Relaxed structures: P-6m2 LiPd(10-10) on Ibam Ba2ZnAs2(110)

9 cells of LiPd(10-10) on 2 of Ba2ZnAs2(110), with [1-210] along [1-11]; the film is strained by −0.2% and −3.5% in the plane and +1.2% along its normal. The learned potential PET-MAD placed the film on the substrate, for up to three pairs of terminations. DFT then relaxed up to 6 Å on each side of the interface, with the rest of the substrate held and the rest of the film rigid, and the same atoms of each slab alone.

The interface (32 As, 32 Ba, 45 Li, 45 Pd and 16 Zn atoms), relaxed in r2SCAN+rVV10:
170
Lattice="3.2715 7.5479 0 -9.8144 7.5479 0 0 0 50.4" pbc="T T F"
Ba -0.005 1.226 7.422
Ba -3.276 8.774 7.422
As -6.545 8.777 8.091
As -0.002 8.777 8.091
Ba -3.274 4.401 8.961
Ba -6.545 11.948 8.961
As -0.004 3.68 9.396
As -3.275 11.228 9.396
Zn -1.694 1.82 10.016
Zn -8.126 9.367 10.012
Zn -4.965 9.368 10.016
Zn -1.583 9.367 10.012
As -3.272 7.455 10.477
As -6.544 15.003 10.477
Ba -6.545 6.683 10.847
Ba -0.003 6.683 10.847
As -3.274 2.52 11.864
As -6.545 10.068 11.864
Ba 0 2.568 12.663
Ba -3.272 10.116 12.663
Ba -3.272 5.565 13.35
Ba -6.543 13.113 13.35
As -6.543 5.617 14.177
As 0 5.617 14.177
Ba -6.543 8.892 15.054
Ba 0 8.892 15.054
As 0 0.643 15.494
As -3.271 8.191 15.494
Zn -4.907 6.272 16.069
Zn -1.636 6.272 16.069
Zn 1.636 6.272 16.069
Zn -4.907 13.82 16.069
As -3.272 4.354 16.643
As -6.543 11.902 16.643
Ba 0 3.653 17.083
Ba -3.271 11.201 17.083
As -6.543 6.928 17.96
As 0 6.928 17.96
Ba -3.272 6.98 18.787
Ba -6.543 14.528 18.787
Ba -6.543 9.977 19.475
Ba 0 9.977 19.475
As 0 2.481 20.301
As -3.272 10.029 20.301
Ba -6.543 5.755 21.178
Ba 0 5.755 21.178
As -3.272 5.054 21.619
As -6.543 12.602 21.619
Zn -1.636 3.136 22.193
Zn -8.179 10.684 22.193
Zn -4.907 10.684 22.193
Zn -1.636 10.684 22.193
As -6.543 8.766 22.767
As 0 8.766 22.767
Ba 0 0.517 23.208
Ba -3.271 8.065 23.208
As 0 3.792 24.085
As -3.271 11.339 24.085
Ba -3.272 3.844 24.911
Ba -6.543 11.392 24.911
Ba -6.543 6.84 25.599
Ba 0 6.84 25.599
As -6.469 14.411 26.408
As -3.403 6.91 26.527
Ba 0.015 2.646 27.399
Ba -3.329 10.258 27.439
As -6.539 9.449 27.634
As -0.069 9.509 27.63
Zn -1.649 7.527 28.129
Zn 1.697 7.461 28.162
Zn -8.186 7.393 28.333
Zn -4.974 7.499 28.455
As -0.019 5.688 28.721
As -6.544 5.681 29.379
Ba -3.12 5.025 29.646
Ba -6.614 12.502 29.767
As -0.059 0.692 30.127
Ba 0.096 8.299 30.593
Ba -6.801 8.864 30.706
As -3.437 8.391 30.839
Li -2.706 11.047 30.98
Pd -7.189 5.533 31.962
Pd 0.289 2.173 32.224
Pd -4.722 10.432 32.327
Pd 1.341 4.696 32.424
Pd 2.462 7.169 32.353
Pd -3.423 3.849 32.489
Pd -2.764 6.54 32.535
Pd -1.591 9.164 32.576
Pd -5.354 7.505 32.681
Li -1.059 4.376 32.836
Li -6.101 12.658 33.134
Li -8.268 7.597 33.219
Li -2.06 1.851 33.32
Li -5.316 4.952 33.347
Li -0.156 6.788 33.269
Li -7.128 10.281 33.354
Li -3.572 8.782 33.596
Pd 0.695 3.39 34.718
Pd -4.371 11.775 34.651
Pd -0.337 0.881 34.835
Pd -2.87 5.09 34.814
Pd 1.802 5.953 34.764
Pd -6.614 6.708 34.88
Pd -5.518 9.255 34.92
Pd -0.748 10.165 34.878
Pd -1.814 7.629 34.955
Li -4.231 7.107 35.485
Li -1.62 3.04 35.648
Li -0.537 5.484 35.647
Li -5.662 13.838 35.642
Li 0.564 8.063 35.668
Li -7.852 8.873 35.697
Li -3.094 9.807 35.747
Li -6.727 11.43 35.666
Li -5.289 4.679 35.79
Pd 0.156 2.165 37.245
Pd 1.253 4.655 37.211
Pd 2.345 7.159 37.236
Pd -4.941 10.538 37.248
Pd -3.457 3.828 37.264
Pd -2.394 6.329 37.265
Pd -6.016 7.982 37.252
Pd -1.281 8.879 37.289
Pd -3.862 13.022 37.261
Li -2.203 1.723 38.125
Li -1.112 4.239 38.125
Li -4.747 5.917 38.125
Li -0.022 6.755 38.125
Li -8.382 7.594 38.125
Li -3.657 8.432 38.125
Li -7.292 10.11 38.125
Li -2.566 10.948 38.125
Li -6.201 12.626 38.125
Pd -0.381 0.886 39.687
Pd 0.709 3.402 39.687
Pd -2.926 5.079 39.687
Pd 1.8 5.918 39.687
Pd -6.561 6.757 39.687
Pd -1.835 7.595 39.687
Pd -5.47 9.273 39.687
Pd -0.745 10.111 39.687
Pd -4.38 11.789 39.687
Li -1.653 2.989 40.559
Li -5.288 4.666 40.559
Li -0.562 5.505 40.559
Li -4.197 7.182 40.559
Li 0.528 8.02 40.559
Li -7.832 8.859 40.559
Li -3.107 9.698 40.559
Li -6.742 11.375 40.559
Li -5.651 13.891 40.559
Pd 0.162 2.143 42.074
Pd -3.473 3.82 42.074
Pd 1.252 4.659 42.074
Pd -7.108 5.498 42.074
Pd -2.383 6.336 42.074
Pd 2.343 7.175 42.074
Pd -6.018 8.014 42.074
Pd -1.292 8.852 42.074
Pd -4.927 10.53 42.074
Li -2.204 1.725 43.09
Li -1.113 4.241 43.09
Li -4.748 5.919 43.09
Li -0.023 6.757 43.09
Li -8.383 7.596 43.09
Li -3.658 8.435 43.09
Li -7.293 10.112 43.09
Li -2.567 10.951 43.09
Li -6.202 12.628 43.09

The strained slab of P-6m2 LiPd(10-10) alone (45 Li and 45 Pd atoms), relaxed in r2SCAN+rVV10:
90
Lattice="3.2715 7.5479 0 -9.8144 7.5479 0 0 0 24" pbc="T T F"
Pd 0.159 2.143 6.67
Pd -3.476 3.82 6.67
Pd 1.249 4.659 6.67
Pd -7.111 5.497 6.67
Pd -2.386 6.336 6.67
Pd 2.34 7.174 6.67
Pd -6.021 8.013 6.67
Pd -1.295 8.852 6.67
Pd -4.93 10.529 6.67
Li -2.204 1.723 7.217
Li -1.113 4.239 7.217
Li -4.748 5.916 7.217
Li -0.023 6.755 7.217
Li -8.383 7.593 7.217
Li -3.658 8.432 7.217
Li -7.293 10.11 7.217
Li -2.567 10.948 7.217
Li -6.202 12.626 7.217
Pd -0.386 0.884 9.013
Pd 0.705 3.401 9.013
Pd -2.93 5.078 9.013
Pd 1.796 5.916 9.013
Pd -6.565 6.755 9.013
Pd -1.839 7.594 9.013
Pd -5.474 9.271 9.013
Pd -0.749 10.11 9.013
Pd -4.384 11.787 9.013
Li -1.657 2.981 9.771
Li -5.292 4.658 9.771
Li -0.567 5.496 9.771
Li -4.202 7.174 9.771
Li 0.524 8.012 9.771
Li -7.837 8.851 9.771
Li -3.111 9.69 9.771
Li -6.746 11.367 9.771
Li -5.656 13.883 9.771
Pd 0.161 2.142 11.409
Pd -3.474 3.82 11.409
Pd 1.252 4.658 11.409
Pd -7.109 5.497 11.409
Pd -2.383 6.336 11.409
Pd 2.342 7.174 11.409
Pd -6.018 8.013 11.409
Pd -1.293 8.852 11.409
Pd -4.928 10.529 11.409
Li -2.202 1.722 12.263
Li -1.111 4.238 12.263
Li -4.746 5.915 12.263
Li -0.021 6.754 12.263
Li -8.381 7.592 12.263
Li -3.656 8.431 12.263
Li -7.291 10.108 12.263
Li -2.565 10.947 12.263
Li -6.2 12.624 12.263
Pd -0.38 0.884 13.825
Pd 0.71 3.401 13.825
Pd -2.925 5.078 13.825
Pd 1.801 5.916 13.825
Pd -6.56 6.755 13.825
Pd -1.834 7.594 13.825
Pd -5.469 9.271 13.825
Pd -0.744 10.11 13.825
Pd -4.379 11.787 13.825
Li -1.652 2.987 14.697
Li -5.287 4.664 14.697
Li -0.561 5.503 14.697
Li -4.196 7.18 14.697
Li 0.529 8.019 14.697
Li -7.831 8.858 14.697
Li -3.106 9.696 14.697
Li -6.741 11.374 14.697
Li -5.65 13.89 14.697
Pd 0.163 2.141 16.212
Pd -3.473 3.819 16.212
Pd 1.253 4.657 16.212
Pd -7.107 5.496 16.212
Pd -2.382 6.335 16.212
Pd 2.344 7.173 16.212
Pd -6.017 8.012 16.212
Pd -1.291 8.851 16.212
Pd -4.926 10.528 16.212
Li -2.203 1.724 17.228
Li -1.113 4.24 17.228
Li -4.748 5.917 17.228
Li -0.022 6.756 17.228
Li -8.382 7.595 17.228
Li -3.657 8.433 17.228
Li -7.292 10.111 17.228
Li -2.566 10.949 17.228
Li -6.202 12.626 17.228
